Relaxed structures: RaCoO6At

Films of RaCoO6At with (11-20) faces were cut to different thicknesses. Each has the bulk's composition, and bare surfaces. Indices refer to the conventional cell of the ordered crystal (P312). The in-plane lattice was held at the bulk's, and all atoms relaxed.

RaCoO6At (P312), relaxed in PBEsol:
{"group": "P312", "cell": {"a": 5.215, "c": 5.942}, "sites": [["At", "1f", "2/3", "1/3", 0.5], ["Co", "1d", "1/3", "2/3", 0.5], ["O", "6l", 0.0275, 0.3905, 0.684], ["Ra", "1a", 0, 0, 0]]}

RaCoO6At (P312), relaxed in r2SCAN+rVV10:
{"group": "P312", "cell": {"a": 5.175, "c": 6.014}, "sites": [["At", "1f", "2/3", "1/3", 0.5], ["Co", "1d", "1/3", "2/3", 0.5], ["O", "6l", 0.0203, 0.3885, 0.683], ["Ra", "1a", 0, 0, 0]]}

The (11-20) surface of RaCoO6At (P312), 5.2 Å film, relaxed in HSE06:
18
Lattice="6.0495 0 0 0 8.9489 0 0 0 17.7875" pbc="T T F"
O 4.948 6.321 6.653
O 3.889 2.521 6.919
At 3.532 7.492 7.197
O 4.659 0.164 7.452
O 2.21 0.297 7.865
Ra 5.799 4.217 8.039
Co 3.416 1.475 8.069
O 1.864 6.162 8.221
O 2.125 2.672 8.697
O 3.924 7.146 9.091
O 4.186 1.687 9.567
Co 2.634 5.949 9.719
Ra 0.251 8.692 9.749
O 3.84 4.771 9.922
O 1.39 4.639 10.335
At 2.517 3.018 10.59
O 2.16 6.995 10.868
O 1.101 1.847 11.135

The (11-20) surface of RaCoO6At (P312), 5.2 Å film, relaxed in PBEsol:
18
Lattice="5.9425 0 0 0 9.0323 0 0 0 17.7875" pbc="T T F"
O 4.936 6.39 6.648
O 3.909 2.56 6.956
At 3.478 7.563 7.174
O 4.629 0.181 7.487
O 2.165 0.287 7.854
Ra 5.691 4.259 8.037
Co 3.372 1.483 8.088
O 1.837 6.21 8.171
O 2.071 2.68 8.67
O 3.872 7.196 9.117
O 4.105 1.694 9.617
Co 2.57 5.999 9.7
Ra 0.252 8.775 9.75
O 3.778 4.804 9.933
O 1.314 4.697 10.3
At 2.465 3.047 10.614
O 2.034 7.076 10.831
O 1.007 1.873 11.139

The (11-20) surface of RaCoO6At (P312), 5.2 Å film, relaxed in r2SCAN:
18
Lattice="6.0497 0 0 0 8.9935 0 0 0 17.7875" pbc="T T F"
O 5.01 6.376 6.641
O 3.898 2.553 6.934
At 3.551 7.529 7.167
O 4.678 0.181 7.46
O 2.214 0.28 7.862
Ra 5.797 4.224 8.039
Co 3.412 1.481 8.081
O 1.875 6.189 8.195
O 2.102 2.664 8.7
O 3.948 7.161 9.087
O 4.175 1.692 9.593
Co 2.638 5.977 9.706
Ra 0.252 8.721 9.749
O 3.836 4.777 9.926
O 1.372 4.678 10.327
At 2.499 3.032 10.621
O 2.152 7.05 10.853
O 1.04 1.879 11.146

The (11-20) surface of RaCoO6At (P312), 5.2 Å film, relaxed in r2SCAN+rVV10:
18
Lattice="6.0125 0 0 0 8.965 0 0 0 17.7875" pbc="T T F"
O 4.996 6.356 6.636
O 3.859 2.555 6.937
At 3.532 7.503 7.161
O 4.654 0.187 7.456
O 2.193 0.271 7.865
Ra 5.764 4.205 8.041
Co 3.386 1.476 8.082
O 1.859 6.174 8.196
O 2.074 2.65 8.708
O 3.939 7.132 9.079
O 4.154 1.691 9.591
Co 2.627 5.959 9.705
Ra 0.249 8.688 9.746
O 3.819 4.754 9.923
O 1.358 4.67 10.331
At 2.48 3.021 10.626
O 2.154 7.037 10.851
O 1.017 1.874 11.152

The (11-20) surface of RaCoO6At (P312), 10.4 Å film, relaxed in PBEsol:
36
Lattice="5.9425 0 0 0 9.0323 0 0 0 23.0022" pbc="T T F"
O 2.961 2.333 6.562
O 4.837 6.363 6.696
O 4.35 0.209 7.301
At 3.302 7.408 7.298
Ra 0.07 4.351 7.802
Co 3.091 1.408 7.89
O 2.015 0.098 8.051
O 2.016 6.09 8.392
O 1.755 2.502 8.829
O 4.206 1.944 9.115
O 3.98 7.346 9.223
O 3.951 4.663 9.464
Ra 0.067 0.063 9.885
Co 2.905 6.079 10.041
At 2.909 3.12 10.4
O 1.73 4.752 10.767
O 1.88 7.379 10.847
O 1.954 1.635 11.456
O 3.988 6.151 11.546
O 4.213 0.236 12.235
O 4.063 2.863 12.156
At 3.034 7.636 12.603
Co 3.038 1.563 12.961
Ra 5.876 4.579 13.117
O 1.991 0.146 13.538
O 1.963 2.83 13.78
O 1.736 6.46 13.887
O 4.188 7.018 14.174
O 3.927 1.574 14.61
O 3.927 4.614 14.951
Co 2.851 5.924 15.112
Ra 5.872 8.867 15.2
At 2.64 2.892 15.705
O 1.593 4.725 15.701
O 1.106 1.846 16.306
O 2.981 6.849 16.44

The (11-20) surface of RaCoO6At (P312), 10.4 Å film, relaxed in r2SCAN:
36
Lattice="6.0497 0 0 0 8.9935 0 0 0 23.0022" pbc="T T F"
O 3.164 2.4 6.599
O 4.793 6.3 6.76
O 4.374 0.173 7.325
At 3.277 7.361 7.35
Ra 6.033 4.264 7.726
Co 3.161 1.415 7.891
O 2.007 0.171 7.981
O 1.96 6.09 8.458
O 1.812 2.565 8.812
O 4.23 1.908 9.19
O 3.951 7.341 9.247
O 3.969 4.626 9.487
Ra 0.051 8.98 9.846
Co 2.911 6.05 10.097
At 2.938 3.111 10.379
O 1.788 4.689 10.856
O 1.894 7.352 10.981
O 2.007 1.647 11.414
O 4.042 6.144 11.588
O 4.156 2.856 12.021
O 4.261 0.192 12.146
At 3.112 7.608 12.623
Co 3.139 1.554 12.905
Ra 5.998 4.483 13.156
O 2.081 0.129 13.515
O 2.099 2.844 13.755
O 1.82 6.404 13.813
O 4.238 7.062 14.19
O 4.09 1.593 14.545
O 4.043 4.668 15.022
Co 2.889 5.912 15.111
Ra 0.016 8.761 15.276
At 2.772 2.865 15.652
O 1.675 4.67 15.677
O 1.257 1.803 16.243
O 2.885 6.897 16.403

The (11-20) surface of RaCoO6At (P312), 10.4 Å film, relaxed in r2SCAN+rVV10:
36
Lattice="6.0125 0 0 0 8.965 0 0 0 23.0022" pbc="T T F"
O 3.17 2.42 6.62
O 4.76 6.273 6.783
O 4.352 0.17 7.333
At 3.241 7.337 7.359
Ra 5.968 4.215 7.725
Co 3.145 1.416 7.898
O 1.981 0.18 7.97
O 1.917 6.076 8.471
O 1.791 2.554 8.818
O 4.21 1.902 9.2
O 3.905 7.331 9.259
O 3.932 4.616 9.48
Ra 0.049 8.94 9.848
Co 2.878 6.033 10.101
At 2.913 3.101 10.383
O 1.76 4.675 10.864
O 1.866 7.329 10.993
O 1.993 1.634 11.418
O 4.02 6.117 11.584
O 4.146 2.847 12.009
O 4.252 0.192 12.138
At 3.099 7.584 12.62
Co 3.135 1.551 12.901
Ra 5.964 4.458 13.154
O 2.08 0.133 13.522
O 2.107 2.848 13.743
O 1.803 6.384 13.802
O 4.221 7.036 14.184
O 4.095 1.594 14.531
O 4.031 4.662 15.033
Co 2.867 5.899 15.105
Ra 0.045 8.697 15.278
At 2.772 2.855 15.643
O 1.66 4.653 15.669
O 1.253 1.791 16.219
O 2.842 6.903 16.382
